Relaxed structures from a DFT study of a regular Si-Si bond near the interface of nitrided SiO2 on Si(001)

They can include metastable forms and reference structures, such as a clean host or a free molecule. Learned potentials proposed many of the starting structures, and made any amorphous part.

A reaction's end (H8N10O79Si169), relaxed in r2SCAN:
266
Lattice="12.1738 0 0 0 12.1738 0 0.1774 0.0424 29.7856" pbc="T T T"
O 0.756 5.77 0.125
O 4.865 9.843 0.163
O 7.222 2.589 0.304
Si 10.701 11.716 0.334
Si 1.618 0.284 0.368
Si 4.043 5.378 0.547
Si 8.771 3.045 0.557
O 1.296 3.411 0.642
Si 10.773 7.879 0.596
Si 6.364 10.36 0.603
Si 5.788 1.909 0.661
Si 8.495 6.992 0.732
Si 3.418 9.274 0.719
Si 0.083 6.337 1.553
Si 9.799 1.254 1.732
Si 1.42 2.205 1.744
Si 10.949 9.871 1.811
Si 4.864 3.659 1.898
Si 8.621 4.959 1.886
Si 3.764 7.285 1.87
Si 7.355 8.641 1.903
Si 6.111 0.03 1.996
Si 2.425 10.931 1.966
Si 11.653 1.833 3.097
Si 10.572 5.432 3.087
Si 1.848 6.748 3.12
Si 8.035 0.606 3.212
Si 3.09 2.963 3.246
Si 6.748 4.314 3.194
Si 5.565 7.909 3.239
Si 9.173 9.276 3.247
Si 0.603 10.294 3.245
Si 4.25 11.631 3.295
Si 9.87 7.317 4.444
Si 0.045 0.018 4.527
Si 7.389 2.464 4.527
Si 11.068 3.639 4.519
Si 2.441 4.875 4.481
Si 6.16 6.096 4.596
Si 1.261 8.497 4.584
Si 4.907 9.75 4.566
Si 3.711 1.236 4.68
Si 8.587 11.02 4.659
Si 1.849 0.613 5.947
Si 5.585 1.845 5.939
Si 9.22 3.065 5.883
Si 0.677 4.263 5.91
Si 4.284 5.477 5.876
Si 8.04 6.708 5.864
Si 11.616 7.904 5.92
Si 3.097 9.124 5.925
Si 6.732 10.367 5.938
Si 10.44 11.601 5.957
Si 7.39 8.52 7.248
Si 6.151 0.012 7.304
Si 9.816 1.255 7.283
Si 1.275 2.456 7.293
Si 4.927 3.671 7.264
Si 8.615 4.891 7.255
Si 0.064 6.084 7.277
Si 3.706 7.291 7.271
Si 11.033 9.741 7.283
Si 2.487 10.952 7.279
Si 7.997 0.611 8.633
Si 3.113 3.052 8.644
Si 6.764 4.285 8.605
Si 10.423 5.493 8.641
Si 1.892 6.684 8.647
Si 5.554 7.903 8.61
Si 9.196 9.134 8.632
Si 0.686 10.333 8.646
Si 4.311 11.572 8.639
Si 11.63 1.855 8.653
Si 3.702 1.221 9.999
Si 7.382 2.449 9.958
Si 11.041 3.685 10.006
Si 2.53 4.875 10.03
Si 6.152 6.091 9.991
Si 9.8 7.311 10.006
Si 1.288 8.507 10.009
Si 4.929 9.73 9.978
Si 8.594 10.955 9.995
Si 0.074 12.175 9.978
Si 5.555 1.836 11.306
Si 9.204 3.071 11.323
Si 6.753 10.341 11.337
Si 10.437 11.558 11.335
Si 1.879 0.599 11.367
Si 0.698 4.263 11.378
Si 4.356 5.509 11.41
Si 7.969 6.672 11.357
Si 11.627 7.926 11.365
Si 3.116 9.106 11.367
Si 9.852 1.243 12.633
Si 1.31 2.428 12.74
Si 5.032 3.65 12.703
Si 8.584 4.85 12.734
Si 0.079 6.103 12.712
Si 7.325 8.491 12.691
Si 11.012 9.75 12.737
Si 2.459 10.919 12.714
Si 6.132 12.186 12.661
Si 3.731 7.339 12.809
Si 8.008 0.665 13.918
Si 3.211 3.04 14.015
Si 10.44 5.444 14.044
Si 9.15 9.082 14.014
Si 4.292 11.542 14.019
Si 11.63 1.814 14.079
Si 1.854 6.716 14.126
Si 0.654 10.316 14.145
Si 6.824 4.193 14.167
Si 5.578 7.945 14.188
Si 8.449 10.963 15.215
Si 3.795 1.21 15.366
Si 11.073 3.672 15.445
Si 2.577 4.844 15.357
Si 9.786 7.252 15.361
Si 7.555 2.353 15.501
Si 6.182 6.022 15.504
Si 4.952 9.857 15.531
Si 12.234 12.164 15.485
Si 1.196 8.497 15.577
H 9.604 0.979 16.497
Si 5.793 1.273 16.62
Si 10.163 11.713 16.556
Si 1.895 0.907 16.713
Si 0.914 3.891 16.661
Si 4.195 5.818 16.745
Si 7.93 6.965 16.73
Si 6.593 11.199 16.672
Si 3.186 8.882 16.795
Si 11.385 8.046 16.856
H 10.819 9.429 16.86
Si 9.518 2.79 16.965
O 3.722 7.356 17.036
O 7.274 8.495 17.009
O 1.422 2.41 17.211
H 11.403 1.528 17.868
H 5.552 1.756 18.007
O 0.733 4.873 17.954
O 2.303 12.163 18.014
N 10.67 2.163 18.139
O 8.636 3.613 18.143
O 4.223 5.171 18.25
N 9.939 11.246 18.219
N 7.174 10.817 18.332
N 3.003 9.499 18.43
O 0.4 10.455 18.384
Si 7.043 9.11 18.512
H 11.056 2.822 18.805
Si 1.939 10.795 18.813
Si 8.369 6.67 19.026
O 5.56 8.736 19.006
Si 8.456 11.73 19.038
O 8.15 1.174 19.143
Si 11.159 7.468 19.235
Si 11.183 10.554 19.216
O 8.107 8.27 19.423
Si 8.265 2.779 19.503
Si 0.819 5.226 19.526
O 7.113 5.817 19.567
Si 4.067 8.756 19.597
N 9.921 6.218 19.67
O 0.399 6.79 19.71
Si 3.781 5.615 19.754
O 3.678 7.22 19.943
O 6.794 3.256 20.038
O 2.312 4.996 20.093
N 10.944 9.011 20.059
O 11.838 4.341 20.256
O 1.948 11.03 20.412
O 11.315 11.708 20.365
Si 6.495 4.749 20.607
O 8.718 11.263 20.574
Si 10.325 4.819 20.697
O 4.902 4.981 20.738
N 9.336 3.337 20.783
O 4.049 9.645 20.959
Si 10.06 11.714 21.395
Si 2.907 10.581 21.635
Si 10.7 9.028 21.792
O 7.323 5.043 21.974
O 9.839 0.939 22.076
O 10.489 5.366 22.235
Si 9.278 2.428 22.291
O 9.401 8.19 22.258
O 3.455 11.946 22.299
O 10.421 10.519 22.396
O 12.008 8.503 22.593
O 2.161 9.697 22.751
O 7.817 2.245 23.013
O 5.831 0.499 23.086
O 10.338 3.042 23.331
Si 7.03 5.67 23.43
Si 10.971 4.508 23.529
O 5.433 5.552 23.502
Si 4.291 0.316 23.558
O 0.405 4.437 23.607
O 7.418 7.234 23.602
Si 0.935 9.118 23.611
Si 8.733 8.18 23.746
Si 6.972 1.235 23.977
O 2.878 5.244 24.009
O 3.839 1.771 24.151
O 8.385 9.669 24.307
O 7.924 0.096 24.566
O 7.772 4.784 24.566
O 1.402 7.917 24.587
O 0.373 10.298 24.551
Si 1.553 4.64 24.717
Si 4.346 5.436 24.657
H 9.667 7.555 24.675
O 4.137 11.392 24.739
O 10.359 5.06 24.914
O 10.292 11.466 25.078
O 6.173 1.965 25.227
Si 8.736 11.016 25.151
Si 4.614 2.458 25.432
O 1.861 3.293 25.549
O 4.638 4.08 25.496
O 4.481 6.788 25.535
Si 8.971 4.647 25.653
Si 11.664 10.929 25.733
O 1.076 5.654 25.859
O 5.346 9.385 25.893
Si 0.878 7.229 25.957
Si 4.346 10.65 26.143
O 11.482 7.44 26.231
O 9.06 3.146 26.255
Si 5.247 7.862 26.478
O 0.36 12.058 26.49
O 2.965 10.006 26.718
O 8.367 10.776 26.704
O 6.725 7.352 26.806
N 3.763 2.039 26.894
O 8.716 5.655 26.869
O 11.253 9.885 26.889
Si 2.283 2.932 27.074
O 1.686 7.78 27.229
O 4.851 11.745 27.244
O 9.2 8.207 27.26
Si 10.799 8.412 27.32
O 10.796 1.484 27.477
Si 8.137 7.013 27.494
Si 9.397 2.268 27.584
O 1.15 2.025 27.745
Si 2.851 8.742 27.738
Si 12.244 0.843 27.765
H 7.266 1.35 27.789
O 4.285 7.968 27.781
N 8.232 1.053 27.854
Si 4.208 0.844 28.043
O 2.341 4.247 28.045
Si 8.443 11.553 28.122
O 9.543 3.313 28.834
O 11.34 8.107 28.798
O 9.863 11.325 28.897
O 2.949 0.406 28.968
O 5.347 1.479 29.002
O 7.294 10.851 29.02
O 7.926 6.797 29.068
H 5.128 5.618 29.171
O 2.545 9.19 29.247
N 0.214 0.101 29.345
Si 2.099 4.699 29.602

A reaction's end (H8N10O79Si169), relaxed in r2SCAN:
266
Lattice="12.1738 0 0 0 12.1738 0 0.1774 0.0424 29.7856" pbc="T T T"
O 0.748 5.764 0.128
O 4.862 9.84 0.165
O 7.216 2.589 0.304
Si 10.697 11.714 0.333
Si 1.613 0.284 0.367
Si 4.035 5.377 0.549
Si 8.766 3.043 0.556
O 1.29 3.404 0.638
Si 10.768 7.874 0.591
Si 6.36 10.357 0.611
Si 5.783 1.91 0.665
Si 8.487 6.992 0.728
Si 3.416 9.273 0.72
Si 0.076 6.336 1.555
Si 9.793 1.254 1.732
Si 1.413 2.204 1.746
Si 10.946 9.869 1.807
Si 4.856 3.66 1.901
Si 8.614 4.96 1.884
Si 3.759 7.285 1.872
Si 7.35 8.639 1.906
Si 6.106 0.032 1.999
Si 2.421 10.932 1.965
Si 11.645 1.838 3.099
Si 10.562 5.437 3.088
Si 1.841 6.751 3.12
Si 8.029 0.613 3.216
Si 3.08 2.967 3.249
Si 6.74 4.321 3.196
Si 5.558 7.914 3.242
Si 9.169 9.281 3.245
Si 0.597 10.299 3.244
Si 4.243 11.639 3.298
Si 9.861 7.325 4.444
Si 0.039 0.024 4.529
Si 7.382 2.473 4.531
Si 11.058 3.646 4.521
Si 2.432 4.881 4.484
Si 6.151 6.103 4.599
Si 1.256 8.503 4.584
Si 4.901 9.758 4.568
Si 3.704 1.244 4.687
Si 8.583 11.025 4.659
Si 5.578 1.86 5.947
Si 9.211 3.079 5.889
Si 0.665 4.276 5.912
Si 4.273 5.487 5.88
Si 8.03 6.721 5.867
Si 11.607 7.916 5.917
Si 3.091 9.133 5.927
Si 6.727 10.378 5.938
Si 1.84 0.619 5.952
Si 10.433 11.612 5.959
Si 6.146 0.024 7.304
Si 9.809 1.269 7.285
Si 1.266 2.469 7.292
Si 4.921 3.69 7.276
Si 8.606 4.908 7.261
Si 0.051 6.1 7.277
Si 3.697 7.301 7.276
Si 7.379 8.533 7.253
Si 11.026 9.752 7.283
Si 2.477 10.957 7.286
Si 7.989 0.63 8.636
Si 3.099 3.07 8.646
Si 6.757 4.315 8.619
Si 10.413 5.515 8.648
Si 1.875 6.707 8.647
Si 5.543 7.915 8.616
Si 9.19 9.149 8.632
Si 4.306 11.583 8.637
Si 11.623 1.87 8.656
Si 0.674 10.339 8.657
Si 0.067 0.015 9.979
Si 3.693 1.234 9.989
Si 7.374 2.472 9.959
Si 11.035 3.705 10.006
Si 2.512 4.903 10.024
Si 6.158 6.125 10.02
Si 9.793 7.336 10.018
Si 1.265 8.514 10.033
Si 4.91 9.739 9.981
Si 8.588 10.97 9.991
Si 5.538 1.857 11.297
Si 9.197 3.096 11.321
Si 6.744 10.345 11.322
Si 10.43 11.572 11.333
Si 1.878 0.61 11.362
Si 0.688 4.29 11.38
Si 4.333 5.545 11.401
Si 7.98 6.723 11.399
Si 11.605 7.934 11.404
Si 3.092 9.134 11.383
Si 9.843 1.263 12.62
Si 6.107 12.184 12.623
Si 1.318 2.449 12.714
Si 4.993 3.681 12.678
Si 8.596 4.875 12.746
Si 7.35 8.558 12.743
Si 2.429 10.944 12.743
Si 12.222 6.097 12.754
Si 3.721 7.369 12.816
Si 11.003 9.782 12.76
Si 7.975 0.659 13.863
Si 11.653 1.821 14.036
Si 3.196 3.063 14.018
Si 4.293 11.552 14.011
Si 6.779 4.251 14.112
Si 10.426 5.413 14.131
Si 1.836 6.756 14.13
Si 9.164 9.193 14.099
Si 5.575 7.983 14.193
Si 0.614 10.371 14.195
Si 3.792 1.217 15.35
Si 8.556 11.139 15.326
Si 7.434 2.369 15.364
Si 2.542 4.877 15.35
Si 9.793 7.293 15.367
Si 12.185 0.067 15.534
Si 11.059 3.563 15.501
Si 6.174 6.051 15.494
Si 4.97 9.891 15.544
Si 1.185 8.536 15.592
Si 5.773 1.288 16.614
Si 10.128 0.028 16.734
Si 1.902 0.917 16.69
Si 9.383 2.407 16.695
Si 0.918 3.886 16.681
Si 4.182 5.838 16.726
Si 7.939 6.981 16.719
Si 6.629 11.23 16.69
Si 3.192 8.906 16.797
Si 11.378 8.078 16.877
H 10.793 9.446 16.939
O 3.719 7.375 17.033
O 7.255 8.495 17.014
O 1.532 2.445 17.195
H 5.576 1.846 17.98
O 0.711 4.828 18.001
O 2.303 12.173 18.002
O 8.979 3.234 18.104
O 4.227 5.181 18.226
N 9.949 11.325 18.264
N 3.009 9.506 18.44
O 0.404 10.476 18.401
N 7.171 10.807 18.362
Si 7.037 9.103 18.519
Si 1.948 10.807 18.811
N 11.573 1.78 18.886
H 11.766 2.771 18.906
H 0.301 1.336 19.013
Si 8.407 6.687 19.016
O 5.563 8.724 19.027
Si 8.461 11.662 19.108
Si 11.185 7.465 19.23
Si 11.182 10.556 19.223
O 8.198 1.094 19.306
O 8.125 8.278 19.418
Si 8.366 2.701 19.508
O 7.145 5.831 19.538
Si 0.847 5.241 19.557
Si 4.067 8.753 19.607
Si 3.81 5.609 19.74
N 9.945 6.205 19.678
O 0.438 6.81 19.701
H 11.084 1.596 19.751
O 6.893 3.282 19.907
O 3.697 7.211 19.953
O 2.345 4.993 20.096
N 10.946 8.999 20.059
O 11.887 4.394 20.352
O 1.967 11.064 20.406
O 11.323 11.633 20.448
Si 6.542 4.735 20.549
O 8.724 11.139 20.629
Si 10.346 4.819 20.727
O 4.947 4.942 20.687
N 9.392 3.302 20.798
O 4.042 9.641 20.969
Si 10.048 11.636 21.454
Si 2.908 10.592 21.635
Si 10.71 8.987 21.798
O 7.342 4.999 21.938
O 9.829 0.893 22.073
Si 9.303 2.395 22.311
O 10.448 5.346 22.277
O 9.411 8.145 22.256
O 3.46 11.954 22.302
O 10.423 10.456 22.463
O 12.026 8.462 22.587
O 2.146 9.715 22.745
O 7.841 2.227 23.03
O 5.835 0.507 23.08
O 10.378 2.998 23.34
Si 7.041 5.633 23.394
Si 10.977 4.481 23.549
O 5.445 5.499 23.472
Si 4.296 0.323 23.559
O 0.412 4.44 23.607
O 7.41 7.201 23.564
Si 0.937 9.106 23.607
Si 8.727 8.142 23.738
Si 6.979 1.22 23.985
O 2.892 5.229 23.998
O 3.846 1.778 24.152
O 8.381 9.628 24.315
O 7.793 4.761 24.535
O 7.91 0.058 24.562
Si 4.363 5.422 24.638
O 1.427 7.914 24.582
O 0.358 10.273 24.552
Si 1.566 4.637 24.712
H 9.644 7.503 24.675
O 4.146 11.4 24.741
O 10.372 5.014 24.944
O 10.278 11.444 25.085
O 6.18 1.954 25.233
Si 8.725 10.981 25.155
Si 4.622 2.457 25.438
O 1.867 3.289 25.545
O 4.651 4.079 25.501
O 4.508 6.788 25.491
Si 8.963 4.621 25.653
Si 11.655 10.911 25.735
O 1.1 5.654 25.855
Si 0.891 7.227 25.948
O 5.351 9.388 25.885
Si 4.351 10.652 26.143
O 11.492 7.435 26.211
O 9.034 3.12 26.255
Si 5.252 7.86 26.457
O 0.349 12.045 26.485
O 2.97 10.006 26.713
O 8.357 10.752 26.71
O 6.728 7.353 26.794
N 3.765 2.038 26.895
O 8.691 5.632 26.862
O 11.251 9.871 26.898
Si 2.281 2.927 27.072
O 1.682 7.785 27.227
O 9.207 8.181 27.244
O 4.852 11.744 27.248
Si 10.804 8.392 27.312
O 10.79 1.476 27.473
Si 8.134 7 27.486
Si 9.386 2.251 27.586
O 1.145 2.015 27.732
Si 2.856 8.739 27.73
Si 12.238 0.835 27.759
H 7.259 1.332 27.796
O 4.282 7.952 27.756
N 8.225 1.035 27.858
Si 4.206 0.842 28.046
O 2.333 4.24 28.045
Si 8.439 11.536 28.125
O 9.536 3.303 28.83
O 11.338 8.079 28.791
O 9.861 11.317 28.896
O 2.944 0.407 28.967
O 5.343 1.479 29.006
O 7.293 10.838 29.027
O 7.923 6.795 29.061
H 5.119 5.618 29.172
O 2.554 9.184 29.24
N 0.21 0.099 29.342
Si 2.092 4.695 29.602

A reaction's end (H8N10O79Si169), relaxed in r2SCAN:
266
Lattice="12.1738 0 0 0 12.1738 0 0.1774 0.0424 29.7856" pbc="T T T"
O 0.749 5.765 0.127
O 4.859 9.843 0.163
O 7.215 2.586 0.297
Si 10.694 11.718 0.334
Si 1.609 0.283 0.367
Si 8.763 3.045 0.549
Si 4.037 5.379 0.545
O 1.295 3.405 0.633
Si 10.771 7.875 0.593
Si 6.356 10.362 0.605
Si 5.781 1.908 0.659
Si 8.489 6.989 0.724
Si 3.414 9.273 0.719
Si 0.076 6.333 1.554
Si 9.792 1.258 1.729
Si 1.413 2.205 1.742
Si 10.943 9.87 1.805
Si 4.856 3.659 1.895
Si 8.613 4.959 1.881
Si 3.758 7.285 1.87
Si 7.348 8.64 1.895
Si 6.103 0.033 1.997
Si 2.417 10.93 1.962
Si 11.645 1.839 3.094
Si 10.561 5.434 3.087
Si 1.84 6.75 3.118
Si 8.027 0.612 3.21
Si 3.081 2.966 3.244
Si 6.739 4.318 3.191
Si 5.559 7.913 3.236
Si 9.164 9.28 3.239
Si 0.594 10.297 3.241
Si 4.24 11.637 3.293
Si 9.857 7.323 4.438
Si 0.037 0.023 4.523
Si 7.38 2.47 4.526
Si 11.059 3.643 4.518
Si 2.433 4.879 4.48
Si 6.151 6.101 4.594
Si 1.252 8.501 4.58
Si 4.899 9.756 4.562
Si 3.702 1.242 4.681
Si 8.579 11.024 4.652
Si 1.838 0.618 5.946
Si 5.576 1.855 5.94
Si 9.21 3.073 5.882
Si 0.667 4.271 5.908
Si 4.274 5.485 5.875
Si 8.029 6.717 5.862
Si 11.602 7.913 5.912
Si 3.087 9.131 5.92
Si 6.724 10.377 5.932
Si 10.431 11.609 5.952
Si 7.379 8.531 7.245
Si 6.143 0.02 7.3
Si 9.807 1.263 7.279
Si 1.266 2.463 7.29
Si 4.918 3.683 7.266
Si 8.603 4.901 7.253
Si 0.047 6.095 7.269
Si 3.696 7.301 7.268
Si 11.023 9.751 7.277
Si 2.475 10.956 7.278
Si 7.987 0.623 8.629
Si 3.101 3.062 8.643
Si 6.754 4.303 8.608
Si 10.41 5.505 8.639
Si 1.872 6.702 8.635
Si 5.543 7.918 8.607
Si 9.186 9.149 8.626
Si 0.672 10.339 8.647
Si 4.302 11.58 8.634
Si 11.62 1.864 8.651
Si 3.695 1.226 9.994
Si 7.373 2.462 9.953
Si 11.029 3.696 10.002
Si 2.505 4.897 10.011
Si 6.147 6.115 9.996
Si 9.788 7.328 10
Si 1.27 8.514 10.015
Si 4.918 9.743 9.98
Si 8.584 10.967 9.992
Si 0.064 12.185 9.975
Si 5.548 1.842 11.3
Si 9.192 3.083 11.319
Si 6.744 10.355 11.336
Si 10.427 11.569 11.332
Si 1.872 0.605 11.361
Si 0.685 4.278 11.373
Si 4.324 5.541 11.382
Si 7.965 6.711 11.366
Si 11.607 7.928 11.374
Si 3.099 9.127 11.368
Si 9.832 1.252 12.63
Si 4.983 3.678 12.65
Si 6.129 0.021 12.666
Si 1.304 2.439 12.723
Si 8.571 4.872 12.719
Si 12.225 6.099 12.728
Si 7.335 8.533 12.717
Si 10.995 9.76 12.733
Si 2.443 10.935 12.727
Si 3.718 7.361 12.805
Si 8 0.662 13.933
Si 3.202 3.049 14
Si 4.287 11.559 14.023
Si 11.633 1.813 14.054
Si 6.755 4.256 14.087
Si 10.408 5.437 14.075
Si 1.837 6.737 14.12
Si 9.153 9.153 14.059
Si 0.625 10.326 14.147
Si 5.566 7.98 14.182
Si 2.57 4.858 15.332
Si 8.596 11.061 15.333
Si 3.809 1.234 15.369
Si 7.463 2.442 15.401
Si 9.789 7.282 15.359
Si 11.056 3.633 15.452
Si 6.165 6.051 15.479
Si 4.972 9.89 15.538
Si 12.22 12.18 15.48
Si 1.188 8.514 15.581
H 8.98 0.969 16.573
Si 5.811 1.288 16.618
Si 0.919 3.902 16.642
Si 1.898 0.906 16.681
Si 4.186 5.834 16.726
Si 7.929 6.967 16.708
Si 6.645 11.211 16.682
Si 9.411 2.626 16.826
Si 3.191 8.902 16.79
Si 10.222 12.063 16.791
Si 11.384 8.049 16.873
H 10.81 9.42 16.913
O 3.71 7.368 17.028
O 7.248 8.482 17.015
O 1.39 2.406 17.208
H 11.698 1.904 17.627
N 10.738 1.584 17.741
O 0.741 4.875 17.939
H 5.584 1.806 17.996
O 2.289 12.157 17.988
O 8.776 3.396 18.163
O 4.219 5.176 18.227
N 9.904 11.185 18.278
N 2.992 9.5 18.433
O 0.386 10.461 18.413
N 7.134 10.784 18.378
Si 7.013 9.072 18.523
H 10.619 1.477 18.747
Si 1.933 10.801 18.81
Si 8.38 6.639 19.003
O 5.537 8.683 19.02
Si 8.434 11.624 19.113
O 8.239 1.092 19.249
Si 11.169 7.431 19.24
Si 11.171 10.513 19.249
O 8.087 8.227 19.425
Si 8.28 2.704 19.55
Si 0.824 5.189 19.52
O 7.139 5.742 19.509
Si 4.04 8.735 19.6
Si 3.776 5.598 19.737
N 9.925 6.172 19.659
O 0.402 6.75 19.729
O 3.643 7.199 19.946
O 6.808 3.214 20.026
O 2.32 4.951 20.077
N 10.954 8.967 20.085
O 11.85 4.29 20.238
O 1.955 11.053 20.407
O 11.282 11.684 20.397
Si 6.504 4.719 20.578
Si 10.343 4.766 20.679
O 4.913 4.961 20.703
O 8.694 11.154 20.651
N 9.361 3.271 20.799
O 4.031 9.626 20.961
Si 10.04 11.646 21.448
Si 2.904 10.584 21.631
Si 10.721 8.972 21.819
O 7.327 5.029 21.944
O 9.808 0.876 22.117
O 10.497 5.316 22.218
Si 9.291 2.383 22.322
O 9.416 8.143 22.282
O 3.466 11.944 22.295
O 10.456 10.461 22.436
O 12.028 8.446 22.619
O 2.145 9.713 22.748
O 7.827 2.236 23.041
O 5.835 0.497 23.092
O 10.371 2.997 23.338
Si 7.029 5.651 23.404
Si 10.986 4.475 23.519
O 5.434 5.512 23.482
Si 4.293 0.313 23.559
O 0.419 4.419 23.595
O 7.396 7.219 23.578
Si 0.947 9.102 23.623
Si 8.718 8.153 23.756
Si 6.973 1.222 23.995
O 2.884 5.237 24.009
O 3.842 1.768 24.153
O 8.38 9.648 24.309
O 7.784 4.775 24.54
O 7.918 0.074 24.575
Si 4.356 5.424 24.649
O 1.447 7.916 24.599
O 0.366 10.271 24.565
Si 1.558 4.631 24.712
H 9.623 7.515 24.705
O 4.132 11.388 24.739
O 10.368 5.038 24.898
O 10.286 11.444 25.083
O 6.172 1.952 25.242
Si 8.73 10.993 25.158
Si 4.613 2.452 25.439
O 1.866 3.286 25.546
O 4.644 4.074 25.5
O 4.505 6.783 25.512
Si 8.975 4.637 25.636
Si 11.661 10.918 25.741
O 1.067 5.645 25.846
O 5.35 9.384 25.886
Si 0.894 7.221 25.955
Si 4.343 10.643 26.141
O 9.055 3.137 26.242
O 11.498 7.456 26.213
Si 5.259 7.859 26.465
O 0.355 12.057 26.484
O 2.965 9.988 26.712
O 8.361 10.757 26.711
O 8.72 5.65 26.847
O 6.739 7.355 26.792
N 3.758 2.035 26.896
O 11.257 9.887 26.912
Si 2.279 2.929 27.075
O 1.698 7.753 27.237
O 4.841 11.738 27.244
O 9.213 8.196 27.257
Si 10.811 8.406 27.32
O 10.79 1.48 27.471
Si 8.146 7.005 27.484
Si 9.389 2.262 27.576
O 1.142 2.023 27.741
Si 2.86 8.726 27.735
Si 12.238 0.841 27.761
N 8.225 1.047 27.841
H 7.259 1.344 27.776
O 4.296 7.955 27.769
Si 4.2 0.837 28.044
O 2.335 4.247 28.041
Si 8.435 11.549 28.122
O 9.532 3.31 28.823
O 11.35 8.082 28.794
O 9.854 11.327 28.899
O 2.939 0.403 28.966
O 5.34 1.472 29.002
O 7.284 10.854 29.021
O 7.93 6.783 29.055
H 5.121 5.62 29.168
O 2.55 9.179 29.241
N 0.206 0.101 29.341
Si 2.095 4.698 29.599
